Relaxed structures: Fm-3m SrS(100) on R-3m SrCN2(01-12)

6 cells of SrS(100) on 5 of SrCN2(01-12), with [01-3] along [4-3-11]; the film is strained by +3.7% and −3.2% in the plane and +0.2% along its normal. The learned potential PET-MAD placed the film on the substrate, for up to three pairs of terminations. DFT then relaxed up to 6 Å on each side of the interface, with the rest of the substrate held and the rest of the film rigid, and the same atoms of each slab alone.

The interface (30 C, 60 N, 36 S and 66 Sr atoms), relaxed in r2SCAN+rVV10:
192
Lattice="-7.9044 5.533 0 -3.9522 -11.066 0 0 0 48" pbc="T T F"
N -3.95 -8.764 7.016
N -7.903 -3.231 7.016
N -3.95 -3.231 7.016
N -7.903 2.302 7.016
N -3.95 2.302 7.016
C -3.95 -9.93 7.369
Sr -5.925 -7.223 7.413
C -7.902 -4.397 7.369
C -3.95 -4.397 7.369
Sr -9.877 -1.69 7.413
Sr -5.925 -1.69 7.413
Sr -1.973 -1.69 7.413
C -7.902 1.136 7.369
C -3.95 1.136 7.369
Sr -5.925 3.843 7.413
N -7.901 -5.575 7.752
N -3.949 -5.575 7.752
N -7.901 -0.042 7.752
N -3.949 -0.042 7.752
N -7.901 5.491 7.752
N -5.929 -7.31 9.976
N -9.881 -1.777 9.976
N -5.929 -1.777 9.976
N -1.977 -1.777 9.976
N -5.929 3.756 9.976
Sr -7.904 -5.67 10.413
Sr -3.952 -5.67 10.413
Sr -7.904 -0.137 10.413
Sr -3.952 -0.137 10.413
Sr -7.904 5.396 10.413
C -5.929 -8.441 10.452
C -9.882 -2.908 10.452
C -5.929 -2.908 10.452
C -1.977 -2.908 10.452
C -5.929 2.625 10.452
N -5.929 -9.57 10.932
N -9.881 -4.037 10.932
N -5.929 -4.037 10.932
N -1.977 -4.037 10.932
N -5.929 1.496 10.932
N -7.904 -5.878 13.045
N -3.952 -5.878 13.045
N -7.904 -0.345 13.045
N -3.952 -0.345 13.045
N -7.904 5.188 13.045
C -7.904 -7.001 13.554
C -3.952 -7.001 13.554
Sr -9.88 -4.234 13.554
Sr -5.928 -4.234 13.554
Sr -1.976 -4.234 13.554
C -7.904 -1.468 13.554
C -3.952 -1.468 13.554
Sr -5.928 1.299 13.554
Sr -1.976 1.298 13.554
C -7.904 4.065 13.554
N -7.904 -8.124 14.062
N -3.952 -8.124 14.062
N -7.904 -2.591 14.062
N -3.952 -2.591 14.062
N -7.904 2.942 14.062
N -9.88 -4.467 16.163
N -5.928 -4.467 16.163
N -1.976 -4.467 16.163
N -5.928 1.066 16.163
N -1.976 1.066 16.163
Sr -3.952 -8.356 16.672
C -9.88 -5.59 16.672
C -5.928 -5.589 16.672
Sr -7.904 -2.823 16.672
Sr -3.952 -2.823 16.672
C -9.88 -0.057 16.672
C -5.928 -0.056 16.672
C -1.976 -0.056 16.672
Sr -7.904 2.71 16.672
Sr -3.952 2.71 16.672
N -9.88 -6.712 17.18
N -5.928 -6.712 17.18
N -9.88 -1.179 17.18
N -5.928 -1.179 17.18
N -1.976 -1.179 17.18
N -3.958 -8.613 19.27
N -7.882 -3.012 19.302
N -4.017 -2.967 19.253
N -7.838 2.539 19.252
N -3.954 2.489 19.327
C -3.963 -4.13 19.64
Sr -5.907 -6.924 19.74
C -7.923 1.39 19.673
C -3.989 -9.717 19.811
C -7.863 -4.141 19.787
Sr -9.904 -1.452 19.795
Sr -5.938 -1.296 19.753
C -3.906 1.363 19.822
Sr -9.868 -6.887 19.863
Sr -1.962 -1.487 19.862
N -3.911 -5.287 20.051
N -8.001 0.242 20.106
N -7.849 -5.27 20.277
N -3.869 0.237 20.321
N -4.009 -10.813 20.371
N -1.98 -3.214 22.062
N -5.61 -6.814 22.289
N -6.155 -1.19 22.35
N -9.845 -6.885 22.504
Sr -3.862 -4.952 22.609
N -10.026 -1.352 22.636
C -1.869 -2.173 22.705
Sr -8.13 0.425 22.656
C -5.974 -7.879 22.791
C -5.997 -2.339 22.751
Sr -7.672 -5.343 22.86
Sr -4.089 0.308 22.945
C -6.046 3.033 22.926
Sr -3.89 -10.42 22.951
C -9.761 -2.507 22.992
N -5.814 -3.48 23.168
N -6.344 -8.933 23.295
N -9.537 -3.663 23.334
N -1.774 -1.08 23.271
N -6.185 1.875 23.331
S -2.244 -3.886 25.642
S -6.222 -5.623 25.79
Sr -5.292 -2.85 25.791
S -4.178 -9.362 25.919
Sr -7.102 -8.38 25.862
S -8.077 -1.721 25.939
Sr -1.294 -1.092 25.911
S -4.194 -0.091 25.915
Sr -3.111 -6.622 25.953
Sr -9.167 -4.509 26.015
Sr -6.972 1.048 25.966
S -6.145 3.821 26.047
Sr -4.202 -9.3 28.909
S -7.126 -8.358 28.892
S -3.202 -6.522 28.88
Sr -6.166 -5.586 28.865
S -9.1 -4.597 28.947
Sr -2.221 -3.761 28.853
S -5.153 -2.834 28.855
Sr -8.084 -1.845 28.905
S -1.255 -1.002 28.906
Sr -4.178 -0.056 28.91
S -7.131 0.927 28.918
Sr -6.134 3.69 28.933
S -4.176 -9.262 31.906
Sr -7.14 -8.34 31.906
Sr -3.188 -6.495 31.906
S -6.152 -5.573 31.906
Sr -9.116 -4.651 31.906
S -2.2 -3.729 31.906
Sr -5.164 -2.807 31.906
S -8.128 -1.885 31.906
Sr -1.212 -0.962 31.906
S -4.176 -0.04 31.906
Sr -7.14 0.882 31.906
S -6.152 3.648 31.906
Sr -4.176 -9.262 34.923
S -7.14 -8.34 34.923
S -3.188 -6.495 34.923
Sr -6.152 -5.573 34.923
S -9.116 -4.651 34.923
Sr -2.2 -3.729 34.923
S -5.164 -2.807 34.923
Sr -8.128 -1.885 34.923
S -1.212 -0.962 34.923
Sr -4.176 -0.04 34.923
S -7.14 0.882 34.923
Sr -6.152 3.648 34.923
S -4.173 -9.258 37.925
Sr -7.133 -8.34 37.941
Sr -3.18 -6.495 37.941
S -6.15 -5.569 37.925
Sr -9.109 -4.651 37.941
S -2.197 -3.725 37.925
Sr -5.157 -2.807 37.941
S -8.126 -1.881 37.925
Sr -1.204 -0.962 37.941
S -4.174 -0.036 37.925
Sr -7.133 0.882 37.941
S -6.15 3.653 37.925
Sr -4.171 -9.264 40.879
S -7.135 -8.34 40.927
S -3.183 -6.496 40.927
Sr -6.147 -5.575 40.879
S -9.111 -4.652 40.927
Sr -2.195 -3.731 40.879
S -5.159 -2.807 40.927
Sr -8.123 -1.886 40.879
S -1.207 -0.963 40.927
Sr -4.171 -0.042 40.879
S -7.135 0.881 40.927
Sr -6.147 3.647 40.879

The strained slab of Fm-3m SrS(100) alone (36 S and 36 Sr atoms), relaxed in r2SCAN+rVV10:
72
Lattice="-7.9044 5.533 0 -3.9522 -11.066 0 0 0 28.8" pbc="T T F"
S -4.159 -9.237 6.886
Sr -7.122 -8.314 6.935
Sr -3.171 -6.471 6.936
S -6.133 -5.547 6.886
Sr -9.097 -4.626 6.934
S -2.184 -3.705 6.889
Sr -5.146 -2.781 6.937
S -8.111 -1.859 6.886
Sr -1.196 -0.938 6.936
S -4.16 -0.014 6.884
Sr -7.122 0.908 6.935
S -6.135 3.674 6.887
Sr -4.16 -9.236 9.874
S -7.127 -8.31 9.891
S -3.176 -6.466 9.891
Sr -6.133 -5.547 9.874
S -9.102 -4.623 9.891
Sr -2.184 -3.701 9.874
S -5.149 -2.779 9.891
Sr -8.113 -1.857 9.874
S -1.197 -0.934 9.891
Sr -4.162 -0.013 9.872
S -7.128 0.909 9.892
Sr -6.133 3.676 9.872
S -4.164 -9.234 12.895
Sr -7.128 -8.312 12.895
Sr -3.176 -6.467 12.895
S -6.14 -5.545 12.895
Sr -9.104 -4.623 12.895
S -2.188 -3.701 12.895
Sr -5.152 -2.779 12.895
S -8.116 -1.856 12.895
Sr -1.2 -0.934 12.895
S -4.164 -0.012 12.895
Sr -7.128 0.91 12.895
S -6.14 3.677 12.895
Sr -4.164 -9.234 15.912
S -7.128 -8.312 15.912
S -3.176 -6.467 15.912
Sr -6.14 -5.545 15.912
S -9.104 -4.623 15.912
Sr -2.188 -3.701 15.912
S -5.152 -2.779 15.912
Sr -8.116 -1.856 15.912
S -1.2 -0.934 15.912
Sr -4.164 -0.012 15.912
S -7.128 0.91 15.912
Sr -6.14 3.677 15.912
S -4.162 -9.23 18.914
Sr -7.121 -8.312 18.93
Sr -3.169 -6.467 18.93
S -6.138 -5.541 18.914
Sr -9.097 -4.623 18.93
S -2.186 -3.697 18.914
Sr -5.145 -2.779 18.93
S -8.114 -1.852 18.914
Sr -1.192 -0.934 18.93
S -4.162 -0.008 18.914
Sr -7.121 0.91 18.93
S -6.138 3.681 18.914
Sr -4.159 -9.235 21.868
S -7.123 -8.312 21.916
S -3.171 -6.468 21.916
Sr -6.136 -5.547 21.868
S -9.1 -4.624 21.916
Sr -2.183 -3.702 21.868
S -5.147 -2.779 21.916
Sr -8.112 -1.858 21.868
S -1.195 -0.935 21.916
Sr -4.159 -0.014 21.868
S -7.123 0.909 21.916
Sr -6.136 3.675 21.868
